Relaxed crystal structures

Be2GeO4 (I-42m), relaxed in r2SCAN:
{"group": "I-42m", "cell": {"a": 3.928, "c": 8.23}, "sites": [["Ge", "2a", 0, 0, 0], ["Be", "4d", 0, 0.5, 0.25], ["O", "8i", 0.2392, 0.2392, 0.14]]}

Be2GeO4 (I-42d), relaxed in PBE0:
{"group": "I-42d", "cell": {"a": 6.268, "c": 6.156}, "sites": [["Be", "8d", 0.1154, 0.25, 0.125], ["Ge", "4b", 0, 0, 0.5], ["O", "16e", 0.269, 0.4635, 0.1572]]}
